Relaxed structures from a DFT study of the reaction CHCHC* → CHC* + CH* on Co/Si-terminated CoSi(100) precovered with 16.2 Si per nm²

They can include metastable forms and reference structures, such as a clean host or a free molecule. Learned potentials proposed many of the starting structures, and made any amorphous part.

A slab (Co48Si67), relaxed in rev-vdW-DF2 with the first 48 atoms held:
115
Lattice="12.4992 0 0 -3.1248 9.3744 0 0 0 25" pbc="T T F"
Co 0 2.219 6
Co 6.25 2.219 6
Co 3.125 5.344 6
Co 9.374 5.344 6
Co 0 8.469 6
Co 6.25 8.469 6
Si 0.983 0 6.055
Si 7.232 0 6.055
Si 4.107 3.125 6.055
Si 10.357 3.125 6.055
Si 0.983 6.25 6.055
Si 7.232 6.25 6.055
Si 4.687 0.58 6.874
Si 10.937 0.58 6.874
Co 2.468 1.562 6.929
Co 8.718 1.562 6.929
Si 1.562 3.704 6.874
Si 7.812 3.704 6.874
Co -0.657 4.687 6.929
Co 5.593 4.687 6.929
Si -1.562 6.829 6.874
Si 4.687 6.829 6.874
Co 2.468 7.812 6.929
Co 8.718 7.812 6.929
Co 4.687 2.468 8.21
Co 10.937 2.468 8.21
Co 1.562 5.593 8.21
Co 7.812 5.593 8.21
Co -1.562 8.718 8.21
Co 4.687 8.718 8.21
Si 0.58 1.562 8.264
Si 6.829 1.562 8.264
Si 3.704 4.687 8.264
Si 9.954 4.687 8.264
Si 0.58 7.812 8.264
Si 6.829 7.812 8.264
Co 5.344 0 9.139
Co 11.594 0 9.139
Si 3.125 0.983 9.084
Si 9.374 0.983 9.084
Co 2.219 3.125 9.139
Co 8.469 3.125 9.139
Si 0 4.107 9.084
Si 6.25 4.107 9.084
Co -0.906 6.25 9.139
Co 5.344 6.25 9.139
Si 3.125 7.232 9.084
Si 9.374 7.232 9.084
Co 0.021 2.224 10.437
Co 6.237 2.204 10.426
Co 3.119 5.326 10.427
Co 9.388 5.346 10.42
Co -0.001 8.462 10.445
Co 6.257 8.466 10.424
Si 0.991 0.01 10.495
Si 7.231 0.008 10.461
Si 4.106 3.113 10.485
Si 10.368 3.132 10.476
Si 0.979 6.239 10.492
Si 7.243 6.271 10.463
Si 4.693 0.561 11.312
Si 10.941 0.584 11.287
Co 8.723 1.575 11.322
Si 1.578 3.702 11.322
Si 7.815 3.707 11.262
Co 5.608 4.678 11.321
Si -1.562 6.847 11.291
Si 4.709 6.813 11.275
Co 2.462 7.794 11.347
Co 2.486 1.567 11.38
Co -0.645 4.684 11.353
Co 8.727 7.841 11.356
Co 10.981 2.413 12.644
Co 7.826 5.59 12.589
Co 4.717 8.699 12.599
Si 6.832 1.553 12.712
Co 4.69 2.428 12.693
Si 9.942 4.645 12.745
Si 3.751 4.662 12.693
Co 1.6 5.553 12.716
Si 6.843 7.854 12.745
Co -1.556 8.743 12.72
Si 0.616 1.569 12.752
Si 0.588 7.777 12.799
Si 6.288 4.003 13.444
Si 3.164 7.115 13.413
Si 9.333 0.946 13.466
Co 8.411 3.094 13.542
Si -0.012 4.051 13.509
Co -0.944 6.18 13.489
Co 5.374 6.189 13.546
Si 9.408 7.149 13.47
Si 3.168 0.888 13.555
Co 2.302 9.271 13.579
Co 11.506 0.028 13.694
Co 2.247 3.142 13.718
Si 7.439 6.15 14.818
Si 4.421 8.784 14.897
Si 11.308 2.331 15.026
Si 4.552 2.83 15.018
Si -1.892 9.197 15.033
Si 2.181 5.254 15.107
Si 9.64 4.008 15.366
Si 0.3 6.578 15.387
Si 1.112 2.099 15.48
Si 0.889 8.922 15.469
Si -2.037 6.216 15.6
Si 4.167 6.523 15.614
Si 8.155 8.194 15.737
Si 5.869 0.973 15.77
Si 8.026 2.33 15.769
Si 5.773 4.839 15.819
Si 9.709 0.568 15.889
Si 2.736 3.412 16.48
Si -2.373 8.046 17.088
